Relaxed surfaces of W2Os (P42/mnm)

Miller indices refer to the conventional cell with roughly a = 9.6 Å, c = 5.0 Å. A slab's termination, or an adsorbate's site, needn't be the most stable one. Unless it was free, the lattice is the bulk crystal's, which may come from another functional.

A (110) slab (20 Os and 40 W atoms), relaxed in r2SCAN:
60
Lattice="4.9624 0 0 0 13.6473 0 0 0 27.1221" pbc="T T F"
W 0 2.253 7.582
W 0 11.394 7.582
Os 2.481 1.457 7.923
W 2.481 4.054 7.944
W 1.267 6.824 7.885
W 3.695 6.824 7.885
W 2.481 9.593 7.944
Os 2.481 12.19 7.923
Os 0 4.57 8.689
Os 0 9.078 8.689
W 0 0 8.855
Os 2.481 0 10.117
W 1.242 2.477 10.169
W 3.721 2.477 10.169
W 2.481 5.355 10.162
Os 0 6.824 10.2
W 2.481 8.292 10.162
W 1.242 11.171 10.169
W 3.721 11.171 10.169
Os 0 4.544 11.423
Os 0 9.103 11.423
W 0 0 11.559
Os 2.481 1.317 12.412
W 2.481 4.045 12.428
W 2.481 9.602 12.428
Os 2.481 12.33 12.412
W 1.237 6.824 12.626
W 3.726 6.824 12.626
W 0 2.264 12.952
W 0 11.384 12.952
W 0 4.56 14.17
W 0 9.087 14.17
W 1.237 0 14.496
W 3.726 0 14.496
W 2.481 2.779 14.694
Os 2.481 5.507 14.71
Os 2.481 8.141 14.71
W 2.481 10.869 14.694
W 0 6.824 15.563
Os 0 2.279 15.699
Os 0 11.368 15.699
Os 0 0 16.922
W 2.481 1.469 16.96
W 1.242 4.347 16.953
W 3.721 4.347 16.953
Os 2.481 6.824 17.005
W 1.242 9.3 16.953
W 3.721 9.3 16.953
W 2.481 12.179 16.96
W 0 6.824 18.267
Os 0 2.254 18.433
Os 0 11.393 18.433
W 1.267 0 19.237
W 3.695 0 19.237
W 2.481 2.769 19.178
Os 2.481 5.367 19.199
Os 2.481 8.281 19.199
W 2.481 10.878 19.178
W 0 4.571 19.54
W 0 9.077 19.54

A (110) slab with H2O added as an adsorbate (2 H, 1 O, 40 Os and 80 W atoms), relaxed in r2SCAN with the first 60 atoms held:
123
Lattice="9.9247 0 0 0 13.6473 0 0 0 27.1221" pbc="T T F"
W 0 2.253 6.332
W 4.962 2.253 6.332
W 0 11.394 6.332
W 4.962 11.394 6.332
W 1.267 6.824 6.635
W 3.695 6.824 6.635
W 6.229 6.824 6.635
W 8.658 6.824 6.635
Os 2.481 1.457 6.673
Os 7.444 1.457 6.673
W 2.481 4.054 6.694
W 7.444 4.054 6.694
W 2.481 9.593 6.694
W 7.444 9.593 6.694
Os 2.481 12.19 6.673
Os 7.444 12.19 6.673
Os 0 4.57 7.439
Os 4.962 4.57 7.439
Os 0 9.078 7.439
Os 4.962 9.078 7.439
W 0 0 7.605
W 4.962 0 7.605
Os 2.481 0 8.867
Os 7.444 0 8.867
W 1.242 2.477 8.919
W 3.721 2.477 8.919
W 6.204 2.477 8.919
W 8.683 2.477 8.919
W 2.481 5.355 8.912
W 7.444 5.355 8.912
Os 0 6.824 8.95
Os 4.962 6.824 8.95
W 2.481 8.292 8.912
W 7.444 8.292 8.912
W 1.242 11.171 8.919
W 3.721 11.171 8.919
W 6.204 11.171 8.919
W 8.683 11.171 8.919
Os 0 4.544 10.173
Os 4.962 4.544 10.173
Os 0 9.103 10.173
Os 4.962 9.103 10.173
W 0 0 10.309
W 4.962 0 10.309
Os 2.481 1.317 11.162
Os 7.444 1.317 11.162
W 2.481 4.045 11.178
W 7.444 4.045 11.178
W 2.481 9.602 11.178
W 7.444 9.602 11.178
Os 2.481 12.33 11.162
Os 7.444 12.33 11.162
W 1.237 6.824 11.376
W 3.726 6.824 11.376
W 6.199 6.824 11.376
W 8.688 6.824 11.376
W 0 2.264 11.702
W 4.962 2.264 11.702
W 0 11.384 11.702
W 4.962 11.384 11.702
W 0 4.555 12.92
W 4.962 4.557 12.918
W 0 9.085 12.918
W 4.962 9.09 12.919
W 1.237 0.002 13.249
W 3.725 0.001 13.246
W 6.2 0.001 13.246
W 8.688 0.002 13.249
W 2.481 2.779 13.445
W 7.443 2.78 13.445
W 2.48 10.87 13.444
W 7.445 10.87 13.443
Os 2.477 5.507 13.458
Os 7.448 5.507 13.458
Os 2.487 8.142 13.458
Os 7.438 8.142 13.458
W 0 6.822 14.317
W 4.962 6.819 14.307
Os 0 11.367 14.45
Os 4.962 11.369 14.449
Os 0 2.282 14.455
Os 4.962 2.286 14.451
Os 4.962 0.003 15.674
W 2.482 1.469 15.709
W 7.442 1.469 15.709
W 3.718 4.35 15.704
W 6.207 4.35 15.704
W 1.241 4.356 15.705
W 8.684 4.356 15.705
W 1.239 9.302 15.695
W 3.722 9.3 15.7
W 6.203 9.3 15.701
W 8.685 9.302 15.694
W 2.481 12.183 15.707
W 7.443 12.183 15.707
Os 0 13.642 15.681
Os 2.485 6.827 15.753
Os 7.44 6.828 15.752
W 4.963 6.805 17.014
W 0 6.896 17.032
Os 0 2.244 17.186
Os 4.962 2.261 17.182
Os 0 11.358 17.189
Os 4.962 11.404 17.183
W 2.482 2.771 17.927
W 7.443 2.771 17.927
Os 2.507 8.276 17.946
Os 7.419 8.276 17.946
W 2.476 10.874 17.915
W 7.448 10.875 17.914
W 3.695 0.006 17.986
W 6.23 0.006 17.986
Os 2.472 5.38 17.952
Os 7.453 5.38 17.952
W 1.266 13.641 17.984
W 8.659 13.641 17.984
W 0 4.578 18.25
W 4.963 4.57 18.295
W 4.962 9.084 18.275
W 0 9.075 18.406
O 0.01 8.552 20.544
H 0.796 7.995 20.659
H 9.157 7.987 20.674

A (110) slab with NH3 added as an adsorbate (3 H, 1 N, 40 Os and 80 W atoms), relaxed in r2SCAN with the first 60 atoms held:
124
Lattice="9.9247 0 0 0 13.6473 0 0 0 27.1221" pbc="T T F"
W 0 2.253 6.332
W 4.962 2.253 6.332
W 0 11.394 6.332
W 4.962 11.394 6.332
W 1.267 6.824 6.635
W 3.695 6.824 6.635
W 6.229 6.824 6.635
W 8.658 6.824 6.635
Os 2.481 1.457 6.673
Os 7.444 1.457 6.673
W 2.481 4.054 6.694
W 7.444 4.054 6.694
W 2.481 9.593 6.694
W 7.444 9.593 6.694
Os 2.481 12.19 6.673
Os 7.444 12.19 6.673
Os 0 4.57 7.439
Os 4.962 4.57 7.439
Os 0 9.078 7.439
Os 4.962 9.078 7.439
W 0 0 7.605
W 4.962 0 7.605
Os 2.481 0 8.867
Os 7.444 0 8.867
W 1.242 2.477 8.919
W 3.721 2.477 8.919
W 6.204 2.477 8.919
W 8.683 2.477 8.919
W 2.481 5.355 8.912
W 7.444 5.355 8.912
Os 0 6.824 8.95
Os 4.962 6.824 8.95
W 2.481 8.292 8.912
W 7.444 8.292 8.912
W 1.242 11.171 8.919
W 3.721 11.171 8.919
W 6.204 11.171 8.919
W 8.683 11.171 8.919
Os 0 4.544 10.173
Os 4.962 4.544 10.173
Os 0 9.103 10.173
Os 4.962 9.103 10.173
W 0 0 10.309
W 4.962 0 10.309
Os 2.481 1.317 11.162
Os 7.444 1.317 11.162
W 2.481 4.045 11.178
W 7.444 4.045 11.178
W 2.481 9.602 11.178
W 7.444 9.602 11.178
Os 2.481 12.33 11.162
Os 7.444 12.33 11.162
W 1.237 6.824 11.376
W 3.726 6.824 11.376
W 6.199 6.824 11.376
W 8.688 6.824 11.376
W 0 2.264 11.702
W 4.962 2.264 11.702
W 0 11.384 11.702
W 4.962 11.384 11.702
W 0 4.555 12.92
W 4.961 4.557 12.918
W 0 9.082 12.916
W 4.961 9.09 12.919
W 1.237 0.003 13.249
W 3.725 0.001 13.246
W 6.199 0.001 13.246
W 8.687 0.003 13.249
W 2.481 2.78 13.445
W 7.443 2.78 13.445
W 2.479 10.87 13.442
W 7.445 10.87 13.442
Os 2.477 5.507 13.459
Os 7.447 5.507 13.458
Os 2.488 8.141 13.457
Os 7.436 8.141 13.457
W 4.964 6.818 14.307
W 9.922 6.82 14.32
Os 4.962 11.369 14.45
Os 0 2.283 14.458
Os 4.962 2.287 14.451
Os 0 11.368 14.451
Os 4.962 0.004 15.675
W 2.483 1.47 15.71
W 7.44 1.471 15.71
W 1.239 4.358 15.707
W 3.717 4.351 15.704
W 6.206 4.352 15.704
W 8.684 4.359 15.706
W 1.239 9.302 15.688
W 3.721 9.301 15.702
W 6.202 9.301 15.701
W 8.685 9.303 15.687
W 2.48 12.184 15.704
W 7.443 12.184 15.704
Os 9.923 13.641 15.683
Os 2.486 6.832 15.754
Os 7.437 6.832 15.755
W 4.96 6.809 17.017
W 0 6.912 17.044
Os 9.924 2.244 17.187
Os 4.961 2.261 17.182
Os -0.001 11.352 17.19
Os 4.961 11.406 17.18
W 2.48 2.77 17.93
W 7.442 2.77 17.929
Os 2.471 5.379 17.948
Os 7.451 5.379 17.949
Os 2.493 8.281 17.947
Os 7.43 8.281 17.947
W 2.48 10.881 17.912
W 7.442 10.881 17.911
W 3.694 0.008 17.988
W 6.228 0.008 17.988
W 1.265 13.64 17.986
W 8.657 13.64 17.986
W 9.923 4.579 18.245
W 4.962 4.569 18.295
W 4.962 9.083 18.273
W -0.001 9.094 18.433
N 9.922 8.871 20.638
H 9.89 7.873 20.834
H 0.838 9.247 21.066
H 9.108 9.297 21.069
